Relaxed point defects in SrOsO3 (Pnma)

Each is one defect in a periodic cell, named by the atoms that it adds and removes. Nearby atoms may have rearranged, and its site needn't be the most stable one. Unless it was free, the lattice is the bulk crystal's, which may come from another functional.

One O vacancy (O47Os16Sr16, net moment 31.4 μB), relaxed in r2SCAN:
79
Lattice="-11.1235 0 0 -5.5617 -7.9081 5.6075 22.2469 15.8162 0" pbc="T T T"
Os -5.562 0.011 0.001
Os -0.009 3.957 0.017
Os 5.538 3.963 0.028
Os 11.125 7.909 0.002
Sr 2.995 9.921 0.04
Os 11.109 11.862 0.017
Sr 19.401 13.92 0.045
Sr 2.889 2.036 0.086
Sr 2.651 5.918 0.064
Sr 8.503 9.87 0.052
O 16.819 13.839 0.214
O 11.143 13.841 0.334
O 0.014 5.932 0.354
O 5.589 5.932 0.36
O 1.561 0.24 1.234
O -4.004 0.26 1.239
O -4.03 3.705 1.245
O 7.143 8.143 1.225
O 1.58 8.158 1.212
O 7.168 11.632 1.211
O 12.705 11.625 1.215
O 1.455 3.725 1.363
O -1.276 3.676 1.524
O 15.461 11.669 1.545
O -6.773 0.237 1.591
O -1.246 0.212 1.554
O 4.312 3.764 1.554
O 4.353 8.126 1.583
O 9.926 8.153 1.602
O 9.949 11.633 1.632
O -8.306 -1.969 2.448
O -2.76 -1.975 2.499
O 8.399 5.932 2.477
O 2.655 5.924 2.609
Sr -5.667 -2.003 2.744
Sr 5.687 9.925 2.745
Os -2.773 -3.952 2.811
Sr -0.142 -1.997 2.83
Os -2.797 0.004 2.825
Os 2.768 0.002 2.821
Sr 0.075 1.913 2.763
Sr -5.472 2.019 2.788
Os -2.769 3.956 2.801
Sr 5.342 5.885 2.849
Sr 11.003 5.969 2.836
Os 8.339 7.91 2.818
Os 13.891 7.917 2.809
Sr 11.279 9.891 2.8
Os 13.932 11.879 2.777
Os 2.509 3.966 3.06
O 13.929 9.912 3.099
O -2.81 1.982 3.154
O 2.703 1.975 3.183
O 8.307 9.888 3.158
O -4.362 -0.252 4.032
O 1.216 -0.306 4.036
O 6.785 4.211 4.044
O 6.768 7.642 4.021
O 12.322 7.776 4.025
O -9.883 -3.742 4.054
O -4.331 -3.694 4.061
O -7.103 -3.694 4.338
O 9.686 4.192 4.28
O -1.574 -3.689 4.403
O -1.565 -0.243 4.392
O 3.986 -0.24 4.395
O 3.943 4.201 4.444
O 9.549 7.672 4.399
O 15.119 7.693 4.374
O 0.033 1.972 5.245
O -11.197 -5.907 5.303
O -5.574 -5.927 5.269
O 5.527 1.98 5.284
Os 0.24 3.967 5.371
Sr -8.221 -5.922 5.605
Sr 2.658 -1.989 5.601
Os 0.021 -0.003 5.604
Sr 8.241 5.885 5.564
Os 5.571 7.909 5.596
